Relaxed crystal structures

Cu2AuGe (P63/mmc), relaxed in r2SCAN:
{"group": "P6_3/mmc", "cell": {"a": 4.32, "c": 7.471}, "sites": [["Cu", "4f", "1/3", "2/3", 0.5877], ["Au", "2a", 0, 0, 0], ["Ge", "2c", "1/3", "2/3", 0.25]]}

Cu2AuGe (Pmmn), relaxed in r2SCAN:
{"group": "Pmmn", "origin": 2, "cell": {"a": 5.62, "b": 4.264, "c": 4.742}, "sites": [["Ge", "2a", 0.25, 0.25, 0.2942], ["Au", "2b", 0.25, 0.75, 0.6533], ["Cu", "4f", -0.0065, 0.25, 0.8471]]}

Cu2AuGe (Pmma), relaxed in r2SCAN:
{"group": "Pmma", "cell": {"a": 3.919, "b": 3.927, "c": 82.259}, "sites": [["Ge", "2e", 0.25, 0, 0.0088], ["Ge", "2f", 0.25, 0.5, 0.0263], ["Ge", "2f", 0.75, 0.5, 0.0438], ["Ge", "2e", 0.75, 0, 0.0613], ["Ge", "2e", 0.25, 0, 0.0789], ["Ge", "2f", 0.25, 0.5, 0.0964], ["Ge", "2f", 0.75, 0.5, 0.1139], ["Ge", "2e", 0.75, 0, 0.1314], ["Ge", "2e", 0.25, 0, 0.1491], ["Ge", "2f", 0.25, 0.5, 0.1672], ["Cu", "2e", 0.25, 0, 0.186], ["Cu", "2f", 0.75, 0.5, 0.185], ["Cu", "2f", 0.25, 0.5, 0.2067], ["Au", "2e", 0.75, 0, 0.2068], ["Cu", "2e", 0.25, 0, 0.2278], ["Cu", "2f", 0.75, 0.5, 0.2279], ["Cu", "2f", 0.25, 0.5, 0.2488], ["Au", "2e", 0.75, 0, 0.2489], ["Cu", "2e", 0.25, 0, 0.2699], ["Cu", "2f", 0.75, 0.5, 0.2699], ["Cu", "2f", 0.25, 0.5, 0.2909], ["Au", "2e", 0.75, 0, 0.2909], ["Cu", "2e", 0.25, 0, 0.312], ["Cu", "2f", 0.75, 0.5, 0.312], ["Cu", "2f", 0.25, 0.5, 0.3329], ["Au", "2e", 0.75, 0, 0.333], ["Cu", "2e", 0.25, 0, 0.354], ["Cu", "2f", 0.75, 0.5, 0.354], ["Au", "2f", 0.25, 0.5, 0.3768], ["Au", "2e", 0.75, 0, 0.3768], ["Cu", "2e", 0.25, 0, 0.3996], ["Cu", "2f", 0.75, 0.5, 0.3996], ["Au", "2f", 0.25, 0.5, 0.4224], ["Au", "2e", 0.75, 0, 0.4224], ["Cu", "2e", 0.25, 0, 0.4452], ["Cu", "2f", 0.75, 0.5, 0.4452], ["Au", "2f", 0.25, 0.5, 0.4679], ["Au", "2e", 0.75, 0, 0.4679], ["Cu", "2e", 0.25, 0, 0.4907], ["Cu", "2f", 0.75, 0.5, 0.4907]]}

Cu2AuGe (Cmmm), relaxed in r2SCAN:
{"group": "Cmmm", "cell": {"a": 3.922, "b": 163.561, "c": 3.914}, "sites": [["Cu", "2a", 0, 0, 0], ["Cu", "2c", 0.5, 0, 0.5], ["Au", "4j", 0, 0.0115, 0.5], ["Au", "4i", 0.5, 0.0115, 0], ["Cu", "4i", 0, 0.023, 0], ["Cu", "4j", 0.5, 0.023, 0.5], ["Au", "4j", 0, 0.0344, 0.5], ["Au", "4i", 0.5, 0.0344, 0], ["Cu", "4i", 0, 0.0459, 0], ["Cu", "4j", 0.5, 0.0459, 0.5], ["Au", "4j", 0, 0.0574, 0.5], ["Au", "4i", 0.5, 0.0574, 0], ["Cu", "4i", 0, 0.0689, 0], ["Cu", "4j", 0.5, 0.0689, 0.5], ["Cu", "4j", 0, 0.0795, 0.5], ["Au", "4i", 0.5, 0.0795, 0], ["Cu", "4i", 0, 0.0901, 0], ["Cu", "4j", 0.5, 0.0901, 0.5], ["Cu", "4j", 0, 0.1006, 0.5], ["Au", "4i", 0.5, 0.1007, 0], ["Cu", "4i", 0, 0.1113, 0], ["Cu", "4j", 0.5, 0.1113, 0.5], ["Cu", "4j", 0, 0.1219, 0.5], ["Au", "4i", 0.5, 0.1219, 0], ["Cu", "4i", 0, 0.1324, 0], ["Cu", "4j", 0.5, 0.1325, 0.5], ["Cu", "4j", 0, 0.1428, 0.5], ["Au", "4i", 0.5, 0.1431, 0], ["Cu", "4i", 0, 0.1534, 0], ["Cu", "4j", 0.5, 0.1542, 0.5], ["Ge", "4j", 0, 0.1643, 0.5], ["Cu", "4i", 0.5, 0.1632, 0], ["Ge", "4i", 0, 0.1744, 0], ["Ge", "4i", 0.5, 0.1837, 0], ["Ge", "4j", 0.5, 0.1926, 0.5], ["Ge", "4j", 0, 0.2015, 0.5], ["Ge", "4i", 0, 0.2103, 0], ["Ge", "4i", 0.5, 0.2191, 0], ["Ge", "4j", 0.5, 0.228, 0.5], ["Ge", "4j", 0, 0.2368, 0.5], ["Ge", "4i", 0, 0.2456, 0]]}

Cu2AuGe (Pmma), relaxed in r2SCAN:
{"group": "Pmma", "cell": {"a": 4.004, "b": 4.011, "c": 77.148}, "sites": [["Ge", "2e", 0.25, 0, 0.0092], ["Ge", "2f", 0.25, 0.5, 0.0276], ["Ge", "2f", 0.75, 0.5, 0.0461], ["Ge", "2e", 0.75, 0, 0.0645], ["Ge", "2e", 0.25, 0, 0.0829], ["Ge", "2f", 0.25, 0.5, 0.1013], ["Ge", "2f", 0.75, 0.5, 0.1198], ["Ge", "2e", 0.75, 0, 0.1388], ["Cu", "2e", 0.25, 0, 0.1571], ["Cu", "2f", 0.75, 0.5, 0.1582], ["Au", "2f", 0.25, 0.5, 0.1814], ["Au", "2e", 0.75, 0, 0.1816], ["Cu", "2e", 0.25, 0, 0.2049], ["Cu", "2f", 0.75, 0.5, 0.2048], ["Au", "2f", 0.25, 0.5, 0.2284], ["Au", "2e", 0.75, 0, 0.2281], ["Cu", "2e", 0.25, 0, 0.2516], ["Cu", "2f", 0.75, 0.5, 0.2516], ["Au", "2f", 0.25, 0.5, 0.275], ["Au", "2e", 0.75, 0, 0.2749], ["Cu", "2e", 0.25, 0, 0.2983], ["Cu", "2f", 0.75, 0.5, 0.2983], ["Au", "2f", 0.25, 0.5, 0.3217], ["Au", "2e", 0.75, 0, 0.3217], ["Cu", "2e", 0.25, 0, 0.345], ["Cu", "2f", 0.75, 0.5, 0.3451], ["Au", "2f", 0.25, 0.5, 0.368], ["Au", "2e", 0.75, 0, 0.3688], ["Cu", "2e", 0.25, 0, 0.3921], ["Cu", "2f", 0.75, 0.5, 0.3923], ["Ge", "2f", 0.25, 0.5, 0.4121], ["Cu", "2e", 0.75, 0, 0.4121], ["Cu", "2e", 0.25, 0, 0.4314], ["Cu", "2f", 0.75, 0.5, 0.4318], ["Cu", "2f", 0.25, 0.5, 0.4512], ["Cu", "2e", 0.75, 0, 0.4508], ["Ge", "2e", 0.25, 0, 0.4707], ["Cu", "2f", 0.75, 0.5, 0.4706], ["Cu", "2f", 0.25, 0.5, 0.4905], ["Cu", "2e", 0.75, 0, 0.49]]}

Cu2AuGe (Pmma), relaxed in r2SCAN:
{"group": "Pmma", "cell": {"a": 3.887, "b": 3.896, "c": 83.619}, "sites": [["Ge", "2e", 0.25, 0, 0.0087], ["Ge", "2f", 0.25, 0.5, 0.026], ["Ge", "2f", 0.75, 0.5, 0.0434], ["Ge", "2e", 0.75, 0, 0.0607], ["Ge", "2e", 0.25, 0, 0.0781], ["Ge", "2f", 0.25, 0.5, 0.0954], ["Ge", "2f", 0.75, 0.5, 0.1128], ["Ge", "2e", 0.75, 0, 0.1302], ["Ge", "2e", 0.25, 0, 0.1476], ["Ge", "2f", 0.25, 0.5, 0.1653], ["Au", "2e", 0.25, 0, 0.1918], ["Au", "2f", 0.75, 0.5, 0.1849], ["Cu", "2f", 0.25, 0.5, 0.2121], ["Cu", "2e", 0.75, 0, 0.2124], ["Au", "2e", 0.25, 0, 0.2349], ["Au", "2f", 0.75, 0.5, 0.2348], ["Cu", "2f", 0.25, 0.5, 0.2576], ["Cu", "2e", 0.75, 0, 0.2576], ["Au", "2e", 0.25, 0, 0.2786], ["Cu", "2f", 0.75, 0.5, 0.2785], ["Cu", "2f", 0.25, 0.5, 0.2996], ["Cu", "2e", 0.75, 0, 0.2996], ["Au", "2e", 0.25, 0, 0.3206], ["Cu", "2f", 0.75, 0.5, 0.3205], ["Cu", "2f", 0.25, 0.5, 0.3415], ["Cu", "2e", 0.75, 0, 0.3415], ["Au", "2e", 0.25, 0, 0.3625], ["Cu", "2f", 0.75, 0.5, 0.3625], ["Cu", "2f", 0.25, 0.5, 0.3834], ["Cu", "2e", 0.75, 0, 0.3835], ["Au", "2e", 0.25, 0, 0.4044], ["Cu", "2f", 0.75, 0.5, 0.4044], ["Cu", "2f", 0.25, 0.5, 0.4253], ["Cu", "2e", 0.75, 0, 0.4254], ["Au", "2e", 0.25, 0, 0.4463], ["Cu", "2f", 0.75, 0.5, 0.4463], ["Cu", "2f", 0.25, 0.5, 0.4673], ["Cu", "2e", 0.75, 0, 0.4673], ["Au", "2e", 0.25, 0, 0.4881], ["Cu", "2f", 0.75, 0.5, 0.4885]]}

Cu2AuGe (Pmn21), relaxed in r2SCAN:
{"group": "Pmn2_1", "cell": {"a": 4.36, "b": 4.791, "c": 5.445}, "sites": [["Ge", "2a", 0, 0.3436, 0.26], ["Cu", "2a", 0, 0.3399, 0.7579], ["Au", "2a", 0, 0.8572, 1.0068], ["Cu", "2a", 0, 0.807, 0.5109]]}

Cu2AuGe (P4/mmm), relaxed in r2SCAN:
{"group": "P4/mmm", "cell": {"a": 2.863, "c": 7.02}, "sites": [["Au", "1a", 0, 0, 0], ["Ge", "1b", 0, 0, 0.5], ["Cu", "2h", 0.5, 0.5, 0.2597]]}

Cu2AuGe (Pmma), relaxed in r2SCAN:
{"group": "Pmma", "cell": {"a": 3.973, "b": 3.968, "c": 80.452}, "sites": [["Ge", "2e", 0.25, 0, 0.0089], ["Ge", "2f", 0.25, 0.5, 0.0267], ["Ge", "2f", 0.75, 0.5, 0.0444], ["Ge", "2e", 0.75, 0, 0.0622], ["Ge", "2e", 0.25, 0, 0.08], ["Ge", "2f", 0.25, 0.5, 0.0977], ["Ge", "2f", 0.75, 0.5, 0.1155], ["Ge", "2e", 0.75, 0, 0.1333], ["Ge", "2e", 0.25, 0, 0.1511], ["Ge", "2f", 0.25, 0.5, 0.1693], ["Cu", "2e", 0.25, 0, 0.192], ["Au", "2f", 0.75, 0.5, 0.1889], ["Cu", "2f", 0.25, 0.5, 0.2112], ["Cu", "2e", 0.75, 0, 0.2115], ["Au", "2e", 0.25, 0, 0.2341], ["Au", "2f", 0.75, 0.5, 0.2341], ["Cu", "2f", 0.25, 0.5, 0.2567], ["Cu", "2e", 0.75, 0, 0.2569], ["Cu", "2e", 0.25, 0, 0.2754], ["Cu", "2f", 0.75, 0.5, 0.2754], ["Au", "2f", 0.25, 0.5, 0.298], ["Au", "2e", 0.75, 0, 0.2981], ["Cu", "2e", 0.25, 0, 0.3208], ["Cu", "2f", 0.75, 0.5, 0.3208], ["Cu", "2f", 0.25, 0.5, 0.3394], ["Cu", "2e", 0.75, 0, 0.3394], ["Au", "2e", 0.25, 0, 0.3621], ["Au", "2f", 0.75, 0.5, 0.362], ["Cu", "2f", 0.25, 0.5, 0.3847], ["Cu", "2e", 0.75, 0, 0.3848], ["Cu", "2e", 0.25, 0, 0.4033], ["Cu", "2f", 0.75, 0.5, 0.4033], ["Au", "2f", 0.25, 0.5, 0.4261], ["Au", "2e", 0.75, 0, 0.426], ["Cu", "2e", 0.25, 0, 0.4488], ["Cu", "2f", 0.75, 0.5, 0.4488], ["Cu", "2f", 0.25, 0.5, 0.47], ["Au", "2e", 0.75, 0, 0.4698], ["Cu", "2e", 0.25, 0, 0.4907], ["Cu", "2f", 0.75, 0.5, 0.4908]]}

Cu2AuGe (Pmma), relaxed in r2SCAN:
{"group": "Pmma", "cell": {"a": 3.849, "b": 3.841, "c": 85.228}, "sites": [["Ge", "2e", 0.25, 0, 0.0086], ["Ge", "2f", 0.25, 0.5, 0.0257], ["Ge", "2f", 0.75, 0.5, 0.0428], ["Ge", "2e", 0.75, 0, 0.06], ["Ge", "2e", 0.25, 0, 0.0771], ["Ge", "2f", 0.25, 0.5, 0.0943], ["Ge", "2f", 0.75, 0.5, 0.1114], ["Ge", "2e", 0.75, 0, 0.1286], ["Ge", "2e", 0.25, 0, 0.1459], ["Ge", "2f", 0.25, 0.5, 0.1633], ["Cu", "2e", 0.25, 0, 0.1858], ["Au", "2f", 0.75, 0.5, 0.1828], ["Cu", "2f", 0.25, 0.5, 0.205], ["Cu", "2e", 0.75, 0, 0.2051], ["Cu", "2e", 0.25, 0, 0.2262], ["Au", "2f", 0.75, 0.5, 0.2259], ["Au", "2f", 0.25, 0.5, 0.2495], ["Cu", "2e", 0.75, 0, 0.2493], ["Cu", "2e", 0.25, 0, 0.2706], ["Cu", "2f", 0.75, 0.5, 0.2704], ["Au", "2f", 0.25, 0.5, 0.2914], ["Cu", "2e", 0.75, 0, 0.2918], ["Au", "2e", 0.25, 0, 0.3152], ["Cu", "2f", 0.75, 0.5, 0.3147], ["Cu", "2f", 0.25, 0.5, 0.336], ["Cu", "2e", 0.75, 0, 0.3362], ["Au", "2e", 0.25, 0, 0.357], ["Cu", "2f", 0.75, 0.5, 0.3573], ["Cu", "2f", 0.25, 0.5, 0.3804], ["Au", "2e", 0.75, 0, 0.3807], ["Cu", "2e", 0.25, 0, 0.4016], ["Cu", "2f", 0.75, 0.5, 0.4017], ["Cu", "2f", 0.25, 0.5, 0.4229], ["Au", "2e", 0.75, 0, 0.4225], ["Cu", "2e", 0.25, 0, 0.4459], ["Au", "2f", 0.75, 0.5, 0.4464], ["Cu", "2f", 0.25, 0.5, 0.4673], ["Cu", "2e", 0.75, 0, 0.4671], ["Cu", "2e", 0.25, 0, 0.4884], ["Au", "2f", 0.75, 0.5, 0.4881]]}

Cu2AuGe (P21/m), relaxed in r2SCAN:
{"group": "P2_1/m", "cell": {"a": 5.269, "b": 4.061, "c": 33.233, "beta": 92.52}, "sites": [["Cu", "2e", -0.0002, 0.25, 0.372], ["Cu", "2e", 0.0316, 0.25, 0.091], ["Cu", "2e", 0.2225, 0.25, 0.7506], ["Cu", "2e", 0.2645, 0.25, 0.5901], ["Cu", "2e", 0.4827, 0.25, 0.4484], ["Cu", "2e", 0.4901, 0.25, 0.954], ["Cu", "2e", 0.5398, 0.25, 0.0935], ["Cu", "2e", 0.5603, 0.25, 0.2803], ["Cu", "2e", 0.7048, 0.25, 0.8842], ["Cu", "2e", 0.7222, 0.25, 0.67], ["Cu", "2e", 0.7554, 0.25, 0.0239], ["Cu", "2e", 0.983, 0.25, 0.9543], ["Au", "2e", 0.0663, 0.25, 0.2891], ["Au", "2e", 0.2194, 0.25, 0.6703], ["Au", "2e", 0.5019, 0.25, 0.3673], ["Au", "2e", 0.7661, 0.25, 0.5897], ["Au", "2e", 0.9586, 0.25, 0.8157], ["Au", "2e", 0.9782, 0.25, 0.4545], ["Ge", "2e", 0.2095, 0.25, 0.887], ["Ge", "2e", 0.2603, 0.25, 0.024], ["Ge", "2e", 0.3055, 0.25, 0.516], ["Ge", "2e", 0.3297, 0.25, 0.1611], ["Ge", "2e", 0.6955, 0.25, 0.7465], ["Ge", "2e", 0.7331, 0.25, 0.2066]]}
